Relaxed structures: amorphous Al89Hf6Zr5 oxide

A learned potential made each cell by melting and quenching, and DFT then relaxed it at 0 K.

A cell of the glass, with its volume free (Al34Hf2O59Zr2), relaxed in r2SCAN+rVV10:
97
Lattice="10.4263 0 0 0 10.4263 0 0 0 10.4263" pbc="T T T"
Al 4.203 3.688 0.048
O 9.116 5.171 0.106
O 3.713 0.085 0.329
O 2.517 2.812 0.288
O 0.256 7.098 0.341
O 8.141 8.032 0.367
O 9.259 0.648 0.464
O 5.896 4.196 0.47
O 4.857 7.409 0.475
Al 7.715 1.34 0.739
Al 1.509 8.157 0.889
Al 0.404 0.506 1.24
Al 10.18 5.759 1.303
O 3.577 4.882 1.418
O 7.925 2.915 1.49
O 6.484 0.458 1.565
Al 4.702 0.653 1.643
O 4.568 2.431 1.554
Al 3.985 6.554 1.718
O 0.282 9.232 1.678
Al 9.062 8.442 1.793
O 2.699 7.743 2.095
Zr 2.474 3.34 2.299
O 0.922 4.941 2.253
Hf 6.202 3.372 2.435
O 1.091 1.501 2.49
O 9.309 6.793 2.522
O 6.899 5.231 2.926
O 4.715 9.818 2.925
O 8.095 9.308 3.027
O 4.635 6.857 3.334
Al 6.496 10.356 3.317
O 3.305 1.924 3.628
Al 3.604 8.499 3.561
Al 8.286 5.953 3.692
O 6.101 1.68 3.794
Al 1.945 0.867 3.935
O 2.011 9.549 3.928
O 4.943 3.99 4.007
Al 0.856 5.438 3.995
Al 5.661 5.717 4.226
O 1.682 3.915 4.311
O 9.613 5.219 4.591
O 1.39 6.942 4.63
O 7.355 7.035 4.673
Al 8.01 8.647 4.718
Al 4.667 2.234 4.784
Al 1.011 8.564 5.039
O 6.657 9.742 4.992
O 4.05 8.489 5.29
O 9.65 8.828 5.444
O 7.351 4.304 5.489
O 1.516 1.398 5.556
O 4.054 0.671 5.752
Al 1.371 3.129 5.842
O 5.175 5.774 6.007
Al 8.938 4.568 6.09
Al 5.219 9.797 6.056
O 4.862 2.94 6.492
Al 4.434 7.279 6.494
O 10.257 3.485 6.589
Al 6.017 4.313 6.579
O 1.489 9.344 6.592
Al 2.569 0.402 6.788
O 2.438 4.107 6.861
O 5.648 8.356 7.107
Al 9.826 9.227 7.251
O 6.226 0.401 7.4
O 3.005 6.986 7.51
O 8.999 5.305 7.725
O 9.726 0.403 7.814
Al 3.601 3.086 7.792
O 8.299 8.491 7.927
O 2.39 1.751 7.973
O 6.658 3.633 8.056
Al 2.494 5.408 8.098
Al 2.047 8.415 8.13
Al 6.76 9.282 8.077
O 0.292 8.021 8.238
O 3.369 9.732 8.177
Al 6.083 1.904 8.302
Al 10.286 4.138 8.276
O 0.954 5.33 8.837
O 3.793 4.543 8.906
O 4.51 2.184 9.151
Zr 9.22 6.885 9.161
Al 9.981 1.211 9.27
O 9.605 2.92 9.274
O 7.112 6.176 9.35
O 7.197 1.847 9.625
O 5.938 9.084 9.593
Al 2.785 1.302 9.712
Al 4.131 9.023 9.814
Hf 7.578 4.057 9.853
O 2.494 8.241 9.885
O 1.127 0.673 10.058
Al 6.503 7.514 10.303

A cell of the glass, with its volume free (Al34Hf2O59Zr2), relaxed in r2SCAN+rVV10:
97
Lattice="10.1733 0 0 0 10.1733 0 0 0 10.1733" pbc="T T T"
O 3.429 0.374 0.111
Al 5.168 0.565 0.315
Al 0.214 1.052 0.296
O 9.654 9.439 0.384
O 3.26 6.208 0.499
Al 1.528 6.672 0.654
O 8.871 1.923 0.758
Al 5.509 3.706 0.808
Al 9.762 3.78 0.777
Al 7.322 5.72 0.9
Al 8.264 8.388 0.997
O 5.984 1.952 1.12
O 5.12 9.154 1.084
O 0.88 5.143 1.261
O 5.66 5.468 1.256
O 1.717 8.203 1.473
O 7.41 9.789 1.727
O 1.228 0.611 1.775
Al 7.568 1.376 1.76
O 8.409 4.615 1.779
Zr 3.257 9.428 2.042
O 4.193 3.844 2.092
Al 4.141 5.794 2.052
Al 0.342 9.151 2.103
O 7.149 7.299 2.223
O 9.432 7.761 2.261
O 0.102 3.104 2.482
Al 6.028 8.644 2.519
O 3.877 0.953 2.681
Al 1.438 4.518 2.886
O 4.496 7.535 2.864
Al 3.849 2.564 3.2
O 2.748 5.776 3.167
Al 0.748 1.589 3.259
O 7.556 2.002 3.458
Al 8.343 7.162 3.615
O 10.089 10.105 3.634
O 2.188 2.929 3.699
Hf 8.818 3.776 3.894
O 5.882 9.795 3.907
O 2.424 8.803 3.977
O 0.301 5.06 4.137
Al 3.325 7.213 4.227
O 7.898 5.532 4.276
Al 6.27 1.27 4.499
O 5.045 2.576 4.546
O 0.063 2.256 4.813
O 9.642 7.645 4.806
O 7.051 7.733 4.938
O 5.168 5.468 5.184
Al 9.988 9.344 5.213
Al 0.56 6.369 5.278
O 2.511 0.972 5.481
Al 6.76 6.064 5.525
Al 1.796 2.543 5.598
O 2.317 6.603 5.561
O 4.24 8.311 5.572
Al 5.967 8.971 5.553
Al 4.755 3.881 5.721
Al 2.634 9.447 5.729
O 8.292 3.445 5.901
O 6.417 0.48 6.139
O 2.997 3.88 6.072
O 9.177 0.198 6.412
Al 9.335 2.029 6.443
O 1.037 8.933 6.446
O 0.575 5.507 6.798
Al 2.394 5.376 6.877
O 0.723 2.624 7.095
O 5.635 3.363 7.175
O 7.139 5.837 7.262
Al 4.262 7.842 7.327
O 5.968 8.196 7.371
O 3.275 9.245 7.639
O 9.11 7.316 7.658
Al 7.129 0.596 7.792
O 3.798 6.233 7.822
O 8.194 1.996 7.943
Hf 7.636 3.981 8.018
O 3.059 1.959 8.154
Al 7.421 7.514 8.184
Zr 9.963 9.074 8.225
Al 10.114 5.994 8.342
Al 4.704 2.491 8.353
O 2.092 4.626 8.548
O 7.91 9.358 8.516
Al 1.587 2.941 8.564
Al 2.743 0.314 8.713
O 5.664 1.037 8.809
O 1.011 0.394 8.937
O 9.317 4.627 9.112
Al 3.564 5.231 9.285
O 0.847 7.176 9.275
O 4.383 3.71 9.588
O 6.886 4.166 9.829
O 7.684 7.117 9.955
O 0.852 2.704 10.098

A cell of the glass, with its volume free (Al34Hf3O61Zr2), relaxed in r2SCAN+rVV10:
100
Lattice="10.1504 0 0 0 10.1504 0 0 0 10.1504" pbc="T T T"
Al 1.114 2.88 0.045
Al 8.834 8.181 0.015
O 6.853 4.379 0.123
O 3.852 4.368 0.33
O 7.315 7.43 0.418
O 1.091 4.616 0.458
Al 2.373 7.985 0.486
Al 3.793 2.449 0.559
O 9.892 6.88 0.628
O 3.912 8.738 0.625
Al 0.267 0.224 0.662
Al 5.353 5.199 0.934
O 7.266 1.565 1.021
O 10.083 1.967 1.034
O 6.165 9.555 1.089
O 8.917 9.518 1.2
Al 7.113 3.225 1.47
O 2.314 2.95 1.71
O 3.867 1.155 1.798
Al 2.265 4.703 1.897
Al 4.633 9.79 1.917
O 1.899 7.314 2.059
Al 7.456 0.08 2.209
O 1.375 0.187 2.204
O 5.609 3.765 2.175
O 5.547 6.5 2.198
Al 7.177 7.13 2.168
Al 0.072 6.496 2.39
Al 9.6 2.117 2.729
O 8.387 3.413 2.675
O 8.42 6.02 2.714
Al 2.502 1.639 2.931
O 3.565 5.227 3.038
O 0.894 5.038 3.078
O 4.187 8.638 3.171
O 5.853 0.313 3.426
O 7.386 8.484 3.362
O 8.518 0.916 3.511
Al 4.061 6.883 3.499
O 10.047 7.794 3.554
Zr 1.676 8.847 3.645
O 0.793 2.429 3.835
Al 4.811 4.113 3.787
Al 8.068 4.702 3.831
O 3.856 2.604 3.939
Al 5.749 8.817 4.248
O 2.639 0.506 4.452
O 6.457 4.768 4.473
Al 0.801 4.183 4.674
O 2.687 7.364 4.688
Al 8.898 8.514 4.712
O 5.378 7.138 4.813
O 0.231 9.642 5.018
Hf 4.826 1.273 5.067
O 9.207 4.524 5.148
Al 8.013 1.12 5.27
O 6.562 2.043 5.469
O 4.294 4.525 5.546
O 4.919 9.494 5.695
Hf 1.179 1.14 5.763
O 7.772 9.578 5.777
O 1.096 5.506 5.971
O 8.501 7.261 5.967
O 1.527 3.148 6.052
Zr 5.855 5.742 6.242
Al 2.177 6.868 6.293
O 9.329 1.616 6.37
Al 9.167 5.747 6.568
O 3.951 1.868 6.891
Al 3.868 3.614 6.972
Al 4.568 8.361 6.962
O 3.815 6.719 7.129
O 1.335 8.026 7.189
O 7.589 5.083 7.274
Al 7.726 8.606 7.328
Al 1.073 4.202 7.422
O 1.818 0.412 7.477
O 6.175 7.659 7.469
O 5.224 4.378 7.917
O 2.697 4.413 8.017
Al 9.225 1.872 8.136
O 10.091 5.484 8.095
Al 0.67 9.248 8.227
O 4.186 9.384 8.319
Al 3.437 0.895 8.376
O 9.123 8.274 8.421
O 7.56 2.381 8.545
Al 6.882 4.042 8.529
O 0.295 3.046 8.558
O 6.949 9.737 8.686
Al 3.688 5.574 8.939
O 9.809 0.496 9.005
Al 6.638 1.123 9.528
O 4.946 1.66 9.491
O 2.315 6.616 9.529
O 2.485 1.882 9.586
Al 0.651 5.968 9.599
O 5.036 6.411 9.714
Hf 5.602 8.352 9.667
O 1.196 9.072 9.954

A cell of the glass, with its volume free (Al36Hf2O62Zr2), relaxed in r2SCAN+rVV10:
102
Lattice="10.3264 0 0 0 10.3264 0 0 0 10.3264" pbc="T T T"
Hf 0.05 6.155 0.002
O 5.923 2.81 0.119
Al 10.104 3.099 0.143
Al 4.281 3.818 0.141
O 3.727 8.021 0.154
Al 7.886 9.154 0.173
Al 5.522 1.029 0.366
O 8.001 7.366 0.491
O 8.734 4.511 0.627
Al 4.956 6.804 0.572
O 9.452 9.746 0.668
O 3.788 1.059 0.874
Al 2.301 8.595 0.948
O 4.989 5.172 1.145
O 6.802 10.278 1.063
O 0.727 7.784 1.322
O 0.625 5.199 1.726
O 3.396 3.499 1.756
O 9.99 2.84 1.903
O 5.771 7.494 2.012
Al 7.489 7.232 2.257
Al 9.999 8.994 2.322
Al 3.806 1.91 2.427
Al 9.236 4.426 2.435
O 3.16 6.638 2.391
O 2.754 9.279 2.493
O 5.561 1.714 2.674
Al 3.903 4.962 2.697
O 8.857 6.263 2.742
O 8.25 8.787 2.753
O 0.367 0.191 2.865
Al 0.704 1.928 2.948
Al 7.04 10.118 2.884
O 7.634 3.955 3.29
Zr 1.22 6.247 3.256
O 2.406 1.509 3.401
Zr 4.294 8.233 3.437
Al 6.881 2.398 3.592
O 7.98 1.012 3.79
O 5.715 9.51 3.781
O 0.576 8.25 3.887
Al 1.894 10.092 3.901
O 4.924 4.58 4.09
O 10.108 4.831 4.136
O 2.52 5.045 4.143
O 10.281 2.362 4.438
Al 8.734 6 4.514
O 6.997 6.456 4.47
Al 6.541 4.599 4.889
O 4.443 7.05 5.039
O 3.162 9.401 4.966
Al 9.34 0.94 5.078
O 6.486 2.79 5.256
O 0.715 0.11 5.421
Al 3.729 5.252 5.488
Al 9.864 3.663 5.591
Al 10.262 8.577 5.565
O 9.675 6.927 5.701
O 8.271 4.736 5.841
O 8.778 9.578 5.824
Al 6.066 7.078 5.915
Al 4.295 9.587 6.28
O 4.569 0.989 6.448
O 5.504 5.348 6.414
O 5.901 8.829 6.428
O 9.193 2.176 6.463
Al 6.115 1.802 6.625
O 3.122 3.677 6.647
O 2.668 6.137 6.754
O 0.235 4.616 6.969
Al 9.12 5.871 7.047
O 7.481 7.065 7.1
O 0.989 8.607 7.051
Al 7.515 9.232 7.084
Al 1.114 0.06 7.169
O 7.272 0.735 7.395
Al 3.715 2.221 7.512
Al 2.237 7.556 7.662
O 3.616 8.658 7.701
O 5.449 2.938 7.767
O 2.383 0.995 7.893
Al 8.742 1.512 7.978
Al 5.452 4.676 8.031
Hf 2.058 4.684 8.096
O 10.058 0.364 8.287
O 9.189 6.346 8.73
O 7.84 8.893 8.791
O 6.905 5.05 8.963
Al 7.474 6.961 8.968
O 4.059 5.048 9.057
O 1.595 6.644 9.055
Al 4.646 8.774 9.131
O 5.091 0.098 9.259
O 3.256 2.78 9.273
O 8.64 2.51 9.428
O 5.766 7.404 9.391
O 0.73 4.328 9.635
Al 2.607 1.183 9.814
Al 0.252 0.155 9.958
Al 7.414 3.739 10.025
O 1.852 9.776 10.026
O 0.925 1.724 10.319

A cell of the glass, with its volume free (Al34Hf2O59Zr2), relaxed in r2SCAN+rVV10:
97
Lattice="10.1376 0 0 0 10.1376 0 0 0 10.1376" pbc="T T T"
O 3.168 3.3 0.111
Al 2.636 6.948 0.131
O 3.542 0.036 0.302
O 7.743 1.658 0.321
O 5.33 2.199 0.265
O 6.441 7.248 0.499
O 8.24 8.979 0.628
O 1.58 5.602 0.695
O 1.577 8.538 0.713
Al 8.896 0.407 0.768
O 1.597 1.541 0.84
Al 3.596 1.699 0.864
Al 5.154 6.264 1.215
Zr 6.923 3.133 1.445
O 8.08 4.992 1.52
O 3.694 7.265 1.6
O 5.036 4.44 1.661
Al 7.226 8.231 1.778
O 0.48 3.673 1.899
O 9.419 1.027 2.34
Al 0.769 2.013 2.31
Al 2.364 8.293 2.264
Al 1.063 5.357 2.485
O 3.481 2.154 2.649
O 6.053 9.226 2.719
O 6.169 6.52 2.785
Al 3.955 3.849 2.931
O 6.383 2.124 2.99
O 1.281 7.116 2.993
Al 7.973 5.896 3.063
O 8.354 7.686 3.159
O 2.448 4.689 3.43
O 2.685 9.512 3.41
O 9.773 5.521 3.695
Al 5.542 7.842 3.715
Al 6.118 0.589 3.791
O 1.142 1.649 3.94
Al 2.886 1.063 4.064
Al 9.409 0.941 4.183
O 7.543 4.793 4.371
Al 0.265 7.323 4.415
O 7.722 0.214 4.547
O 4.586 4.209 4.522
O 4.562 0.503 4.604
O 4.16 7.486 4.637
O 9.94 9.317 4.59
Al 8.172 8.605 4.807
O 8.885 2.499 4.886
Al 9.245 4.278 4.981
Al 3.301 8.994 5.1
O 6.536 8.113 5.173
Al 6.116 4.525 5.319
Hf 2.741 4.585 5.514
O 1.696 7.862 5.578
O 2.277 0.297 5.716
O 0.789 4.419 5.736
O 9.095 7.274 5.707
O 6.257 2.919 6.089
Al 0.825 9.482 6.064
O 3.098 2.666 6.176
Al 5.317 7.579 6.297
O 5.656 5.802 6.404
Al 7.943 2.491 6.466
O 0.071 0.89 6.716
O 8.643 4.117 6.74
O 4.126 8.872 6.653
Al 4.742 2.559 6.958
O 3.094 5.949 6.96
Al 1.784 1.62 7.091
Al 1.838 7.258 7.359
Al 9.25 7.397 7.549
Al 0.041 4.426 7.561
O 0.496 8.625 7.592
O 0.481 6.15 7.719
O 8.15 8.874 7.785
O 7.832 1.428 7.868
Al 9.174 0.176 8.007
O 5.047 1.207 7.963
O 1.204 3.103 8.042
O 4.613 3.966 8.016
Al 4.672 5.79 7.967
O 5.52 7.507 8.127
O 2.362 0.493 8.334
Hf 4.244 9.483 8.577
O 2.828 7.807 8.748
O 8.185 6.665 8.817
Al 7.042 8.114 9.116
Al 6.463 1.244 9.159
O 9.529 4.318 9.315
O 6.111 9.659 9.394
O 10.024 0.378 9.553
O 6.603 4.288 9.719
Al 4.784 3.938 9.818
Al 8.091 5.232 9.819
O 4.239 5.765 9.759
Al 1.664 10.11 9.93
Zr 1.196 3.662 10.088

A cell of the glass, with its volume free (Al34Hf3O61Zr2), relaxed in r2SCAN+rVV10:
100
Lattice="10.366 0 0 0 10.366 0 0 0 10.366" pbc="T T T"
O 2.394 7.09 0.001
O 4.887 5.78 0.218
O 10.003 2.865 0.33
Al 5.532 2.316 0.406
Hf 9.147 7.548 0.371
O 8.917 0.482 0.451
Al 10.134 4.52 0.527
O 6.476 0.845 0.598
O 1.17 0.057 0.772
Al 4.354 7.535 0.772
O 3.457 9.288 0.894
O 8.826 5.573 1.14
Hf 6.674 5.662 1.127
O 6.053 3.613 1.516
Al 1.853 6.482 1.611
O 5.955 7.593 1.614
O 1.05 4.923 1.762
O 0.446 7.532 1.805
O 8.542 8.475 2.062
Zr 7.912 0.211 2.22
O 3.441 6.801 2.213
Hf 2.474 0.311 2.349
O 2.535 2.332 2.27
O 6.652 5.828 3.11
Al 6.387 3.416 3.242
Al 9.698 7.681 3.24
Al 6.34 7.753 3.332
O 9.224 1.002 3.359
O 6.758 1.691 3.351
O 2.385 8.876 3.398
O 4.182 0.863 3.51
O 6.49 9.531 3.464
Al 3.582 2.555 3.598
Al 0.71 4.832 3.556
O 8.018 3.894 3.682
O 9.713 5.964 3.797
Al 3.168 7.326 3.889
Al 5.733 0.542 4.219
O 1.429 0.608 4.166
Al 8.936 2.503 4.183
O 0.209 3.261 4.166
O 4.927 3.523 4.195
Al 8.021 5.63 4.202
O 2.097 5.724 4.169
O 4.906 7.41 4.381
O 7.842 7.525 4.478
O 10.15 8.593 4.658
Al 1.414 9.295 4.869
Al 1.203 2.103 5.062
O 2.775 2.841 5.151
O 2.353 7.711 5.517
O 7.171 5.4 5.741
Al 8.741 8.303 5.83
O 8.407 2.461 5.874
O 5.815 0.614 5.963
Al 4.239 3.476 6.022
Al 2.149 5.973 6.057
O 3.872 5.241 6.212
Zr 5.497 6.585 6.175
O 0.415 1.704 6.563
Al 7.599 3.899 6.643
O 0.745 5.137 6.614
O 1.625 9.759 6.61
O 5.947 3.325 6.668
O 8.831 9.86 6.653
O 4.408 8.472 6.823
O 6.809 8.169 7.026
Al 5.693 9.595 6.99
Al 9.045 1.25 7.06
Al 2.723 8.481 7.232
O 9.436 7.416 7.281
O 3.898 2.301 7.48
Al 5.758 1.9 7.72
Al 9.86 5.642 7.698
Al 1.311 0.703 7.762
O 2.352 6.84 7.76
O 8.572 4.537 7.879
O 5.624 6.114 8.134
O 7.615 1.508 8.204
Al 9.464 9.037 8.213
O 5.496 0.224 8.476
O 10.064 0.384 8.56
Al 6.514 7.654 8.82
O 2.677 9.591 8.808
O 1.589 1.839 9.081
Al 3.141 2.578 9.07
O 3.09 4.412 9.136
Al 4.853 4.873 9.098
Al 2.013 5.855 9.109
O 5.602 3.255 9.263
O 7.935 9.009 9.257
O 0.278 5.557 9.436
O 0.182 8.398 9.543
Al 7.583 0.405 9.618
O 5.099 8.38 9.641
Al 4.274 10.024 9.733
O 7.504 6.677 9.881
Al 0.128 1.273 10.248
O 4.005 1.492 10.27
Al 1.787 8.936 10.27
